Relaxed point defects in NaLi2Ge3SeS5 (P-1)

Each is one defect in a periodic cell, named by the atoms that it adds and removes. Nearby atoms may have rearranged, and its site needn't be the most stable one. Unless it was free, the lattice is the bulk crystal's, which may come from another functional.

One interstitial S atom (Ge18Li12Na6S31Se6, charge -1, atomic moments summing to 0.6 μB), relaxed in r2SCAN:
73
Lattice="-0.5751 -5.5707 -10.0083 -9.9842 -8.0156 0.0146 -10.2679 8.2792 0.0029" pbc="T T T"
Na -10.867 2.632 -9.982
Na -7.326 -5.464 -9.944
Na -14.091 -5.395 -9.926
Ge -17.343 -3.505 -9.234
S -16.438 -7.401 -9.066
Se -15.162 -2.786 -9.075
Se -11.65 -11.011 -8.976
Ge -3.865 -3.641 -8.965
Se -8.366 -2.89 -8.964
S -13.198 0.796 -8.98
S -9.747 -7.338 -8.93
Ge -10.575 -3.495 -8.948
S -8.632 -10.25 -8.741
Ge -4.095 -5.821 -7.968
Ge -17.545 -5.656 -8.045
Li -12.2 -8.643 -7.932
Ge -10.877 -5.657 -7.933
Li -15.906 -0.58 -7.753
Li -8.725 -0.589 -7.839
S -9.599 1.743 -7.621
S -6.132 -6.359 -7.507
S -12.929 -6.207 -7.486
S -5.069 -2.487 -7.41
S -11.815 -2.365 -7.415
S -7.977 -9.469 -6.972
Li -14.137 -3.785 -6.661
Li -7.43 -3.75 -6.553
Li -0.828 -3.7 -6.496
S -16.33 -5.352 -6.177
S -2.961 -5.295 -6.026
S -9.747 -5.19 -5.99
Ge -17.791 -3.37 -5.838
S -14.577 -1.271 -5.562
S -11.264 -9.357 -5.514
Ge -4.36 -3.555 -5.509
Ge -11.112 -3.413 -5.503
S -7.933 -1.297 -5.467
Na -15.429 1.385 -4.982
Na -8.691 1.42 -5.016
Na -12.042 -6.689 -4.915
Ge -16.325 -2.003 -4.484
S -9.499 4.077 -4.528
S -6.049 -4.221 -4.323
S -12.792 -4.032 -4.289
Ge -2.997 -1.927 -4.334
Ge -9.707 -1.824 -4.333
S -17.685 -0.184 -4.035
S -4.372 -0.159 -3.868
S -11.053 -0.031 -3.878
Li -19.911 -1.656 -3.531
Li -6.592 -1.879 -3.311
Li -13.367 -1.505 -3.296
S -15.804 -3.052 -2.485
S -2.328 -2.992 -2.433
S -9.089 -2.892 -2.402
S -14.507 0.879 -2.442
S -7.931 1.076 -2.354
S -11.213 -7.055 -2.317
Li -8.274 3.574 -2.345
Ge -16.584 0.327 -2.123
Li -11.717 -4.618 -2.022
Li -5.071 -4.926 -1.906
Ge -3.268 0.378 -1.921
Ge -9.976 0.533 -1.928
S -7.445 -6.212 -1.326
Ge -16.991 -1.771 -1.023
Se -9.222 5.65 -1.04
Se -5.73 -2.495 -0.873
Ge -3.547 -1.81 -0.922
Ge -10.285 -1.65 -0.91
S -4.478 2.011 -0.903
S -11.191 2.137 -0.884
Se -12.457 -2.382 -0.844

One interstitial S atom (Ge18Li12Na6S31Se6, charge -3, atomic moments summing to 0.7 μB), loosely relaxed in r2SCAN:
73
Lattice="-0.5751 -5.5707 -10.0083 -9.9842 -8.0156 0.0146 -10.2679 8.2792 0.0029" pbc="T T T"
Na -10.87 2.685 -9.995
Na -14.279 -5.515 -9.949
Na -6.982 -5.108 -9.938
Se -11.496 -10.967 -9.137
Ge -3.669 -3.761 -9.082
Ge -17.274 -3.128 -9.089
S -9.752 -7.513 -8.972
Ge -10.584 -3.61 -8.995
Se -8.42 -2.834 -9.027
S -16.606 -7.341 -8.946
Se -14.893 -3.101 -8.648
S -12.713 0.706 -8.363
Li -9.095 -0.327 -8.209
Li -12.148 -8.729 -7.972
Ge -10.863 -5.799 -7.991
Ge -17.64 -5.424 -8.041
Ge -3.788 -5.941 -7.944
Li -14.983 -0.583 -7.92
S -5.876 -6.52 -7.708
S -5 -2.538 -7.674
S -12.901 -6.328 -7.526
S -11.772 -2.461 -7.451
S -9.708 1.992 -7.543
S -18.515 -2.276 -7.244
Li -0.539 -3.79 -6.678
Li -7.531 -3.514 -6.642
Li -14.325 -3.783 -6.291
S -9.706 -5.247 -6.073
S -16.544 -5.22 -5.959
S -2.922 -5.147 -5.961
S -11.251 -9.384 -5.71
Ge -4.386 -3.47 -5.693
Ge -11.112 -3.511 -5.556
S -8.105 -1.216 -5.594
Ge -17.841 -3.429 -5.455
S -14.623 -1.245 -5.378
Na -11.954 -6.761 -4.971
Na -15.505 1.431 -5.032
Na -8.878 1.433 -5.005
S -6.182 -4.141 -4.624
Ge -3.042 -1.849 -4.553
Ge -9.78 -1.876 -4.371
S -12.775 -4.151 -4.311
Ge -16.424 -1.867 -4.328
S -9.605 4.072 -4.271
S -4.327 -0.051 -4.097
S -17.86 -0.152 -4.008
Li -6.452 -1.74 -3.852
S -11.138 -0.11 -3.865
Li -13.363 -1.791 -3.289
Li -20.343 -1.528 -3.329
S -2.45 -2.974 -2.716
S -11.09 -7.254 -2.463
S -9.248 -3.03 -2.482
S -15.853 -2.879 -2.354
S -7.961 1.036 -2.398
Li -5.722 -4.891 -2.258
S -14.855 1.136 -2.337
Ge -3.184 0.164 -2.004
Ge -16.925 0.53 -2.031
Li -8.69 3.427 -2.032
Li -11.752 -4.884 -1.877
Ge -9.977 0.425 -1.944
S -7.956 -6.154 -1.355
Se -6.111 -1.915 -1.375
S -11.161 2.092 -0.952
S -4.188 2.079 -1.038
Se -12.517 -2.412 -0.867
Ge -10.315 -1.762 -0.937
Ge -17.104 -1.623 -0.925
Se -9.31 5.666 -0.851
Ge -3.592 -2.07 -0.809
S -5.438 -3.775 -0.161

Na in place of one Ge atom (Ge17Li12Na7S30Se6, charge +1), relaxed in r2SCAN:
72
Lattice="-0.5751 -5.5707 -10.0083 -9.9842 -8.0156 0.0146 -10.2679 8.2792 0.0029" pbc="T T T"
S -9.644 -7.447 -9.054
Ge -17.223 -3.446 -9.07
Se -8.309 -2.961 -9.084
Se -15.022 -2.808 -9.133
S -13.189 0.782 -9.141
S -16.418 -7.309 -8.99
Ge -10.508 -3.617 -9.029
Ge -3.59 -3.703 -8.881
Se -11.381 -11.061 -8.717
Li -12.038 -8.586 -8.661
Ge -4.037 -5.899 -7.987
Ge -10.798 -5.798 -7.992
Ge -17.595 -5.604 -8.04
Li -9.125 -0.683 -7.992
Li -15.98 -0.527 -8.027
S -12.837 -6.489 -7.597
S -6.128 -6.314 -7.596
S -18.362 -2.188 -7.562
S -9.658 1.83 -7.624
S -11.662 -2.363 -7.526
S -4.8 -2.587 -7.264
Li -7.224 -3.754 -6.652
Li -14.173 -3.357 -6.615
Li -10.925 3.809 -6.625
Na -5.26 0.06 -6.37
S -16.497 -5.097 -6.097
S -9.729 -5.284 -6.044
S -13.194 2.694 -5.985
S -7.908 -1.253 -5.692
Ge -11.016 -3.438 -5.606
Ge -17.853 -3.295 -5.629
S -14.783 -1.131 -5.584
Ge -4.11 -3.717 -5.407
Na -5.382 -6.794 -4.979
Na -8.788 1.439 -5.025
Na -12.282 -6.634 -4.937
S -12.796 -3.943 -4.472
S -9.63 4.171 -4.502
S -2.602 -2.374 -4.361
Ge -16.463 -1.777 -4.38
Ge -9.6 -1.839 -4.449
S -5.868 -4.105 -4.243
S -11.007 -0.084 -3.977
S -17.879 -0.055 -3.864
S -4.769 0.55 -3.75
Li -13.321 -1.546 -3.45
Li -6.464 -1.399 -3.295
Li -20.111 -1.687 -3.116
S -11.191 -7.254 -2.528
S -15.867 -2.916 -2.47
S -8.896 -2.862 -2.548
S -7.886 1.024 -2.483
S -12.596 5.065 -2.496
S -14.649 0.947 -2.42
Li -11.932 -4.801 -2.157
Ge -3.333 0.379 -2.129
Ge -16.711 0.496 -1.966
Ge -9.927 0.49 -2.029
Li -8.271 3.441 -2.033
Li -4.936 -4.829 -1.942
Ge -3.572 -1.805 -1.079
Ge -10.153 -1.709 -1.061
S -7.556 -6.063 -1.014
Se -12.335 -2.463 -1.014
Ge -17.033 -1.683 -0.954
S -11.135 2.074 -0.952
Se -5.743 -2.498 -0.905
S -4.14 2.117 -0.8
Se -9.218 5.599 -0.82
Na -9.997 -7.997 -0.069
Na -6.587 0.176 -0.084
Na -13.429 0.128 -0.007

Na in place of one Ge atom (Ge17Li12Na7S30Se6, charge -1), relaxed in r2SCAN:
72
Lattice="-0.5751 -5.5707 -10.0083 -9.9842 -8.0156 0.0146 -10.2679 8.2792 0.0029" pbc="T T T"
Na -14.045 -5.394 -9.971
Se -11.452 -11.099 -9.242
Ge -3.677 -3.693 -9.142
Ge -17.287 -3.413 -8.965
Se -8.324 -3.021 -8.969
Se -15.082 -2.813 -8.963
S -13.267 0.76 -8.955
S -9.749 -7.592 -8.94
S -16.405 -7.233 -8.948
Ge -10.506 -3.7 -8.946
Li -12.14 -8.827 -8.177
Li -15.704 -0.344 -8.153
Li -9.08 -0.609 -8.103
Ge -4.018 -5.782 -7.993
Ge -17.62 -5.575 -7.953
Ge -10.844 -5.877 -7.937
S -12.934 -6.393 -7.585
S -4.897 -2.512 -7.621
S -9.678 1.848 -7.586
S -6.098 -6.19 -7.484
S -11.726 -2.5 -7.447
S -18.517 -2.238 -7.446
Li -0.656 -3.844 -6.747
Li -6.995 -3.756 -6.642
Li -14.213 -3.442 -6.519
Na -5.008 -0.016 -6.456
S -2.771 -5.286 -6.151
S -9.797 -5.42 -5.968
S -16.543 -5.081 -5.98
Ge -3.756 -3.249 -5.728
S -2.116 -1.803 -5.652
S -7.974 -1.293 -5.604
Ge -11.06 -3.559 -5.527
Ge -17.881 -3.261 -5.503
S -14.708 -1.113 -5.535
Na -12.267 -6.842 -4.962
Na -8.883 1.404 -4.989
Na -5.099 -6.603 -4.924
S -12.817 -4.089 -4.371
S -5.416 -3.705 -4.395
Ge -9.648 -1.935 -4.383
Ge -16.44 -1.663 -4.356
S -9.666 4.15 -4.423
S -11.071 -0.2 -3.876
S -17.745 0.14 -3.878
S -4.775 0.283 -3.807
Li -0.881 -2.025 -3.433
Li -13.344 -1.715 -3.364
Li -6.335 -1.586 -3.352
S -11.207 -7.469 -2.579
S -8.99 -2.987 -2.47
S -15.776 -2.78 -2.465
S -7.967 1.004 -2.419
S -14.614 1.125 -2.326
Ge -3.35 0.163 -2.162
Li -4.467 -4.581 -2.112
Li -8.699 3.395 -2.117
S -12.592 4.845 -2.08
Li -11.909 -4.951 -1.989
Ge -9.962 0.36 -1.929
Ge -16.674 0.601 -1.925
Ge -3.521 -1.985 -1.009
Ge -10.239 -1.839 -0.955
S -4.235 2.013 -1.039
S -7.62 -6.072 -0.902
Se -12.441 -2.488 -0.912
Ge -17.005 -1.613 -0.948
S -11.125 1.995 -0.876
Se -5.765 -2.55 -0.8
Se -9.15 5.588 -0.821
Na -6.544 0.164 -0.1
Na -10.341 8.104 -0.089

Na in place of one Ge atom (Ge17Li12Na7S30Se6, charge -3), relaxed in r2SCAN:
72
Lattice="-0.5751 -5.5707 -10.0083 -9.9842 -8.0156 0.0146 -10.2679 8.2792 0.0029" pbc="T T T"
Na -11.07 2.54 -9.909
S -9.622 -7.38 -9.078
S -16.329 -7.303 -9.07
Ge -10.524 -3.651 -9.052
Ge -17.187 -3.436 -9.087
Se -8.33 -3.004 -9.11
Se -11.57 -11.007 -9.004
Ge -3.799 -3.725 -8.964
Se -14.967 -2.852 -9.001
S -12.852 0.8 -8.401
Li -6.153 -8.636 -8.287
Ge -17.497 -5.622 -8.068
Ge -10.887 -5.82 -8.03
Li -9.135 -0.672 -8.029
Li -12.539 -8.814 -7.872
Ge -3.941 -5.899 -7.89
S -9.547 1.824 -7.693
S -12.953 -6.305 -7.606
S -11.705 -2.397 -7.567
S -18.35 -2.193 -7.582
S -6.096 -6.259 -7.544
S -4.998 -2.44 -7.489
Li -7.306 -3.852 -6.778
Li -14.183 -3.511 -6.592
Li -0.936 -3.581 -6.494
S -9.784 -5.281 -6.093
S -16.411 -5.093 -6.109
S -3.011 -5.164 -5.887
S -8.063 -1.221 -5.771
S -11.392 -9.241 -5.709
Ge -17.803 -3.324 -5.658
Ge -11.104 -3.47 -5.628
Ge -4.4 -3.433 -5.508
S -14.722 -1.113 -5.549
Na -8.788 1.419 -5.11
Na -5.262 -6.739 -4.983
Na -12.221 -6.709 -4.848
S -9.593 4.124 -4.59
S -6.214 -4.076 -4.457
S -12.863 -4.019 -4.491
Ge -9.703 -1.827 -4.515
Ge -16.437 -1.756 -4.417
Ge -2.985 -1.899 -4.336
S -11.095 -0.063 -3.987
S -17.855 -0.02 -3.922
S -4.376 -0.245 -3.685
Li -13.323 -1.709 -3.451
Li -10.122 -9.45 -3.262
Li -6.441 -1.888 -3.073
S -2.014 -2.974 -2.721
S -8.934 -2.81 -2.614
S -15.803 -2.86 -2.506
S -7.937 1.109 -2.522
S -11.097 -7.266 -2.39
S -14.732 1.134 -2.38
Li -8.77 3.459 -2.265
Li -5.643 -4.711 -2.119
Ge -9.945 0.463 -2.064
Ge -16.755 0.489 -1.982
Li -11.911 -5.097 -1.583
Ge -3.101 -0.149 -1.627
S -7.6 -6.089 -0.99
Se -12.351 -2.443 -1.014
Ge -17.007 -1.696 -0.971
Ge -10.168 -1.726 -1.047
S -11.122 2.104 -1.012
S -4.238 2.031 -0.924
Se -9.201 5.619 -0.92
Se -6.002 -2.7 -0.737
Na -13.564 5.186 -0.424
Na -6.46 0.06 -0.161
Na -13.461 0.138 -0.057

Na in place of one Ge atom (Ge17Li12Na7S30Se6, charge +2, atomic moments summing to 0.7 μB), relaxed in r2SCAN:
72
Lattice="-0.5751 -5.5707 -10.0083 -9.9842 -8.0156 0.0146 -10.2679 8.2792 0.0029" pbc="T T T"
S -9.638 -7.439 -9.062
Ge -17.221 -3.442 -9.078
Se -8.32 -2.934 -9.073
Se -15.021 -2.795 -9.148
S -13.174 0.785 -9.101
S -16.407 -7.293 -9.012
Ge -10.515 -3.604 -9.04
Ge -3.596 -3.698 -8.879
Se -11.394 -11.046 -8.738
Li -12.049 -8.576 -8.65
Ge -4.045 -5.891 -7.967
Ge -10.797 -5.789 -8.006
Ge -17.588 -5.601 -8.048
Li -9.154 -0.671 -7.978
Li -15.982 -0.575 -7.936
S -12.837 -6.475 -7.597
S -6.134 -6.317 -7.598
S -18.363 -2.184 -7.573
S -9.649 1.83 -7.627
S -11.684 -2.373 -7.527
S -4.828 -2.582 -7.272
Li -10.903 3.817 -6.652
Li -7.259 -3.746 -6.624
Li -14.161 -3.372 -6.624
Na -5.279 0.094 -6.456
S -9.728 -5.28 -6.054
S -16.494 -5.092 -6.101
S -13.199 2.731 -5.972
S -7.907 -1.257 -5.682
Ge -11.027 -3.445 -5.611
Ge -17.855 -3.288 -5.641
S -14.775 -1.142 -5.591
Ge -4.152 -3.705 -5.411
Na -5.375 -6.811 -4.975
Na -12.196 -6.64 -4.961
Na -8.784 1.447 -5.026
S -12.8 -3.966 -4.465
Ge -9.616 -1.836 -4.457
S -9.64 4.187 -4.514
S -2.641 -2.315 -4.359
Ge -16.463 -1.778 -4.39
S -5.879 -4.104 -4.209
S -11.005 -0.071 -3.981
S -17.872 -0.049 -3.88
S -4.672 0.238 -3.76
Li -13.339 -1.543 -3.445
Li -6.6 -1.476 -3.268
Li -20.038 -1.668 -3.139
S -8.9 -2.861 -2.554
S -11.176 -7.236 -2.505
S -2.361 -3.151 -2.526
S -15.875 -2.923 -2.482
S -7.862 1.02 -2.471
S -14.637 0.92 -2.431
Li -11.896 -4.748 -2.169
Ge -3.284 0.394 -2.059
Li -8.274 3.466 -2.081
Ge -16.706 0.489 -1.978
Ge -9.92 0.492 -2.039
Li -4.909 -4.922 -1.931
Ge -10.151 -1.706 -1.062
S -7.533 -6.051 -1.033
Se -12.336 -2.453 -1.016
Ge -3.577 -1.801 -0.999
Ge -17.037 -1.686 -0.965
S -11.125 2.083 -0.975
Se -5.735 -2.494 -0.851
S -4.164 2.118 -0.818
Se -9.224 5.603 -0.825
Na -9.951 -7.982 -0.058
Na -13.435 0.131 -0.001
Na -6.645 0.197 -0.046

Na in place of one Ge atom (Ge17Li12Na7S30Se6, charge -2, atomic moments summing to 0.6 μB), relaxed in r2SCAN:
72
Lattice="-0.5751 -5.5707 -10.0083 -9.9842 -8.0156 0.0146 -10.2679 8.2792 0.0029" pbc="T T T"
Na -14.089 -5.341 -9.975
Na -11.195 2.44 -9.847
Se -11.653 -11.069 -9.184
Ge -3.857 -3.819 -9.112
S -9.689 -7.411 -9.005
S -16.396 -7.236 -8.996
Ge -10.534 -3.61 -8.953
Ge -17.32 -3.404 -8.977
Se -8.356 -2.925 -9.028
Se -15.114 -2.755 -8.827
Li -5.398 -8.409 -8.577
S -13.095 0.658 -8.562
Li -12.465 -8.761 -8.08
Ge -4.029 -5.934 -7.957
Ge -10.877 -5.786 -7.954
Ge -17.587 -5.598 -7.975
Li -9.187 -0.642 -7.892
S -5.077 -2.527 -7.679
S -12.945 -6.243 -7.553
S -9.64 1.848 -7.571
S -6.161 -6.329 -7.544
S -18.551 -2.247 -7.479
S -11.696 -2.385 -7.424
Li -7.341 -3.911 -6.783
Li -0.753 -3.611 -6.648
Li -14.188 -3.497 -6.444
S -9.733 -5.28 -6.028
S -3.019 -5.21 -6.026
S -16.471 -5.065 -6.04
S -11.329 -9.263 -5.906
Ge -4.406 -3.456 -5.695
Ge -17.817 -3.261 -5.566
S -8.034 -1.158 -5.617
Ge -11.055 -3.487 -5.505
S -14.604 -1.13 -5.381
Na -15.48 1.534 -4.98
Na -8.841 1.491 -4.988
Na -12.086 -6.778 -4.873
S -6.186 -4.061 -4.554
Ge -2.958 -1.916 -4.605
Ge -9.682 -1.81 -4.391
Ge -16.409 -1.691 -4.352
S -9.575 4.207 -4.439
S -12.781 -4.108 -4.348
S -4.362 -0.234 -3.985
S -11.12 -0.078 -3.895
S -17.795 0.078 -3.885
Li -6.455 -1.715 -3.447
Li -10.12 -9.699 -3.251
Li -13.301 -1.811 -3.341
S -2.116 -3.103 -2.997
S -8.956 -2.799 -2.469
S -15.859 -2.802 -2.412
S -7.992 1.122 -2.405
S -11.254 -7.576 -2.342
Li -5.468 -4.556 -2.264
S -14.712 1.31 -2.309
Li -8.564 3.546 -2.174
Ge -10.007 0.488 -1.968
Ge -16.731 0.632 -1.937
Ge -3.408 -0.385 -1.839
Li -12.009 -5.273 -1.749
Se -5.362 -2.245 -1.09
S -4.356 1.772 -1.064
S -7.586 -5.93 -0.952
Ge -10.256 -1.708 -0.958
Se -12.439 -2.413 -0.907
Ge -17.039 -1.57 -0.914
S -11.19 2.119 -0.88
Se -9.212 5.676 -0.854
Na -13.139 4.586 -0.606
Na -6.628 0.106 -0.061

Na in place of one Se atom (Ge18Li12Na7S30Se5, charge +1), relaxed in r2SCAN:
72
Lattice="-0.5751 -5.5707 -10.0083 -9.9842 -8.0156 0.0146 -10.2679 8.2792 0.0029" pbc="T T T"
Na -14.081 -5.488 -9.967
Na -7.297 -5.456 -9.998
Na -11.149 2.161 -9.985
Ge -17.274 -3.487 -9.058
Ge -3.444 -3.468 -9.064
Se -8.333 -2.89 -9.079
Se -15.1 -2.8 -9.097
S -16.472 -7.365 -9.041
S -9.525 -7.336 -8.962
Ge -10.517 -3.589 -8.989
S -13.36 0.721 -8.907
Ge -17.633 -5.672 -8.074
Ge -4.116 -5.64 -8.057
Li -15.728 -0.349 -8.09
Ge -10.803 -5.754 -7.941
Li -9.124 -0.698 -7.865
Li -12.845 -8.657 -7.658
S -6.172 -6.195 -7.567
S -18.616 -2.373 -7.58
S -9.716 1.845 -7.625
S -12.874 -6.212 -7.496
S -11.691 -2.351 -7.478
S -4.836 -2.395 -7.48
Li -7.34 -3.885 -6.681
Li -14.203 -3.502 -6.685
Li -10.958 4.241 -6.324
S -16.511 -5.151 -6.143
S -2.971 -5.253 -6.046
S -9.727 -5.205 -5.993
S -11.255 -9.434 -5.652
S -14.826 -1.124 -5.692
Ge -17.884 -3.396 -5.645
Ge -11.12 -3.443 -5.552
S -8.043 -1.281 -5.572
Ge -4.328 -3.491 -5.537
Na -5.27 -6.752 -5.027
Na -8.801 1.353 -5.013
Na -11.893 -6.712 -4.888
S -12.946 -3.966 -4.49
Ge -16.518 -1.752 -4.493
S -6.071 -4.105 -4.397
Ge -9.734 -1.87 -4.359
Ge -2.946 -1.91 -4.351
S -9.535 3.986 -4.376
S -17.889 0 -3.96
S -4.227 -0.072 -3.883
S -11.154 -0.141 -3.843
Li -13.555 -1.47 -3.553
Li -20.032 -1.758 -3.43
Li -6.691 -1.729 -3.364
S -15.799 -2.802 -2.567
S -9 -2.892 -2.433
S -2.241 -2.913 -2.431
S -7.962 0.882 -2.411
S -14.67 0.959 -2.434
Li -12.585 -4.66 -2.23
S -11.194 -6.87 -2.106
Li -5.143 -4.838 -2.021
Ge -16.747 0.482 -2.035
Ge -10.027 0.433 -1.942
Ge -3.276 0.43 -1.861
Li -8.292 3.276 -1.881
S -7.493 -5.985 -1.074
Ge -17.038 -1.685 -1.001
Se -9.201 5.544 -1.007
Se -5.719 -2.482 -0.939
Ge -3.536 -1.798 -0.923
Ge -10.182 -1.735 -0.864
S -11.164 2.082 -0.914
S -4.435 2.077 -0.889
Se -12.224 -2.773 -0.527
Na -10.09 -4.954 -0.294

Na in place of one Se atom (Ge18Li12Na7S30Se5, charge +3), loosely relaxed in r2SCAN:
72
Lattice="-0.5751 -5.5707 -10.0083 -9.9842 -8.0156 0.0146 -10.2679 8.2792 0.0029" pbc="T T T"
Na -7.411 -5.528 -9.977
Na -14.173 -5.432 -9.936
Na -10.339 -10.527 -9.758
Ge -4.014 -3.345 -9.172
S -16.428 -7.366 -9.067
Se -8.349 -2.903 -9.093
Se -15.093 -2.788 -9.11
Ge -10.528 -3.612 -9.018
Ge -17.256 -3.521 -9.049
S -13.165 0.907 -9.045
S -9.545 -7.409 -8.938
Li -15.758 -0.375 -8.153
Ge -17.598 -5.705 -8.063
Ge -10.802 -5.765 -7.955
Ge -3.9 -5.652 -8.038
Li -9.264 -0.703 -7.928
S -5.975 -6.036 -7.677
S -18.6 -2.41 -7.557
S -9.702 1.857 -7.637
Li -12.784 -8.589 -7.525
S -12.884 -6.188 -7.549
S -11.71 -2.342 -7.547
S -4.922 -2.194 -7.471
Li -14.225 -3.543 -6.692
Li -7.544 -3.631 -6.564
Li -10.744 4.15 -6.373
S -16.48 -5.193 -6.13
S -2.856 -5.082 -6.142
S -9.738 -5.187 -6.011
S -14.854 -1.088 -5.769
S -11.206 -9.384 -5.664
Ge -17.837 -3.437 -5.61
Ge -11.168 -3.439 -5.626
Ge -4.328 -3.39 -5.557
S -8.098 -1.298 -5.514
Na -5.266 -6.722 -5.037
Na -8.821 1.322 -4.979
Na -11.871 -6.667 -4.877
S -6.043 -4.082 -4.459
S -12.925 -3.959 -4.458
Ge -16.505 -1.734 -4.515
Ge -9.832 -1.895 -4.368
Ge -2.907 -1.823 -4.38
S -9.491 3.944 -4.338
S -17.893 -0.001 -3.975
S -4.211 0.012 -3.945
S -11.293 -0.214 -3.827
Li -13.628 -1.452 -3.648
Li -19.979 -1.771 -3.427
Li -6.748 -1.79 -3.348
S -15.737 -2.775 -2.608
S -2.237 -2.828 -2.462
S -14.665 0.952 -2.454
Li -11.669 -4.413 -2.449
S -9.305 -3.088 -2.438
S -8.161 0.642 -2.307
S -11.231 -6.774 -1.979
Ge -16.741 0.46 -2.049
Li -8.378 3.183 -1.954
Ge -10.254 0.302 -1.894
Ge -3.314 0.535 -1.919
Li -4.996 -4.896 -1.838
S -7.494 -6.024 -1.057
Ge -17.003 -1.718 -1.026
Ge -3.55 -1.693 -0.996
S -4.715 2.081 -0.992
Se -9.155 5.479 -1.01
Se -5.69 -2.493 -0.907
S -11.263 2.018 -0.894
Ge -10.326 -1.94 -0.75
Se -12.249 -3.325 -0.179
Na -10.325 7.801 -0.133

Na in place of one Se atom (Ge18Li12Na7S30Se5, charge -1), loosely relaxed in r2SCAN:
72
Lattice="-0.5751 -5.5707 -10.0083 -9.9842 -8.0156 0.0146 -10.2679 8.2792 0.0029" pbc="T T T"
Na -13.892 -5.349 -9.99
Na -7.298 -5.471 -9.949
S -9.194 -8.437 -9.509
Ge -3.429 -3.427 -9.123
S -16.486 -7.356 -8.999
Ge -17.276 -3.446 -9.009
Se -8.379 -2.967 -9.002
Se -15.1 -2.775 -9.004
S -13.289 0.782 -8.949
Ge -10.553 -3.855 -8.821
Ge -4.089 -5.601 -8.089
Ge -17.631 -5.645 -8.046
Li -9.177 -0.679 -8.015
Li -15.656 -0.323 -8.046
Li -12.942 -8.426 -7.829
Ge -10.771 -6.14 -7.818
S -6.113 -6.201 -7.559
S -11.83 -2.37 -7.577
S -9.737 1.923 -7.636
S -18.569 -2.372 -7.466
S -4.767 -2.3 -7.548
S -13.044 -6.064 -7.429
Li -14.088 -3.861 -6.784
Li -7.593 -3.649 -6.542
Li -10.832 4.356 -6.351
S -16.501 -5.2 -6.103
S -2.912 -5.16 -6.097
S -9.845 -5.03 -5.878
S -11.189 -9.321 -5.653
S -8.132 -1.167 -5.73
Ge -17.788 -3.392 -5.568
Ge -4.274 -3.398 -5.61
Ge -11.272 -3.326 -5.618
S -14.748 -0.994 -5.637
Na -5.23 -6.67 -5.011
Na -8.832 1.409 -4.97
Na -11.972 -6.569 -4.898
S -6.031 -3.976 -4.469
Ge -9.848 -1.764 -4.532
Ge -16.408 -1.703 -4.466
S -13.043 -3.876 -4.447
Ge -2.888 -1.838 -4.4
S -9.495 4.041 -4.348
S -17.851 0.014 -3.927
S -4.223 -0.045 -3.906
S -11.124 -0.045 -3.757
Li -19.991 -1.68 -3.463
Li -13.442 -1.498 -3.396
Li -6.827 -1.665 -3.335
S -9.044 -2.972 -2.815
S -2.177 -2.867 -2.493
S -15.677 -2.706 -2.521
S -7.84 0.806 -2.428
S -14.675 1.094 -2.394
Li -12.605 -4.602 -2.225
S -11.188 -6.841 -2.141
Li -5.221 -4.759 -2.061
Ge -16.731 0.536 -1.992
Ge -9.881 0.266 -1.862
Ge -3.267 0.446 -1.889
Li -8.56 3.051 -1.509
S -7.509 -5.954 -1.03
Ge -9.955 -2.014 -0.953
Ge -3.493 -1.788 -0.966
Ge -16.983 -1.652 -0.986
Se -9.143 5.559 -1.01
Se -5.667 -2.477 -0.884
S -10.992 1.976 -0.921
S -4.44 2.087 -0.921
Se -12.221 -2.623 -0.674
Na -10.117 -5.005 -0.283
Na -10.531 7.759 -0.026

Na in place of one Se atom (Ge18Li12Na7S30Se5, charge +2, atomic moments summing to 0.6 μB), loosely relaxed in r2SCAN:
72
Lattice="-0.5751 -5.5707 -10.0083 -9.9842 -8.0156 0.0146 -10.2679 8.2792 0.0029" pbc="T T T"
Na -7.372 -5.482 -9.978
Na -14.114 -5.474 -9.941
S -16.434 -7.371 -9.065
Ge -17.259 -3.511 -9.059
Ge -3.733 -3.449 -9.131
Se -8.317 -2.879 -9.063
Se -15.087 -2.802 -9.114
Ge -10.5 -3.57 -8.969
S -13.305 0.766 -8.956
S -9.496 -7.32 -8.912
Ge -17.608 -5.699 -8.08
Li -15.752 -0.407 -8.109
Ge -4.051 -5.701 -8.023
Ge -10.785 -5.728 -7.921
Li -9.178 -0.711 -7.836
Li -12.749 -8.609 -7.605
S -6.116 -6.15 -7.595
S -18.607 -2.394 -7.585
S -9.696 1.83 -7.64
S -12.864 -6.184 -7.514
S -11.671 -2.318 -7.468
S -4.854 -2.301 -7.483
Li -14.188 -3.51 -6.707
Li -7.459 -3.744 -6.589
Li -10.851 4.281 -6.357
S -16.487 -5.174 -6.151
S -2.918 -5.192 -6.106
S -9.734 -5.188 -5.958
Ge -17.853 -3.416 -5.654
S -14.833 -1.094 -5.748
S -11.227 -9.403 -5.626
Ge -4.316 -3.455 -5.558
Ge -11.133 -3.428 -5.541
S -8.07 -1.296 -5.54
Na -5.259 -6.739 -5.02
Na -8.801 1.34 -5.004
Na -11.918 -6.672 -4.882
S -12.97 -3.934 -4.493
Ge -16.501 -1.749 -4.524
S -6.038 -4.091 -4.419
Ge -2.93 -1.888 -4.355
S -9.506 3.974 -4.378
Ge -9.762 -1.875 -4.318
S -17.869 -0.001 -3.975
S -4.259 -0.073 -3.915
S -11.193 -0.16 -3.802
Li -13.596 -1.4 -3.615
Li -19.982 -1.751 -3.448
Li -6.711 -1.715 -3.34
S -15.759 -2.789 -2.6
S -14.635 0.933 -2.45
S -9.018 -2.903 -2.397
S -2.262 -2.905 -2.431
S -8.024 0.821 -2.369
Li -12.617 -4.638 -2.243
S -11.276 -6.848 -2.067
Ge -16.716 0.457 -2.05
Li -5.063 -4.87 -1.958
Li -8.333 3.258 -1.961
Ge -10.095 0.4 -1.892
Ge -3.347 0.421 -1.887
S -7.446 -6.004 -1.092
Ge -17.01 -1.709 -1.018
S -4.59 2.064 -0.953
Se -9.171 5.52 -1.029
Se -5.746 -2.508 -0.91
Ge -3.58 -1.799 -0.944
S -11.183 2.077 -0.877
Ge -10.188 -1.79 -0.787
Na -9.969 -4.999 -0.432
Se -12.144 -3.017 -0.335
Na -10.498 7.724 -0.035
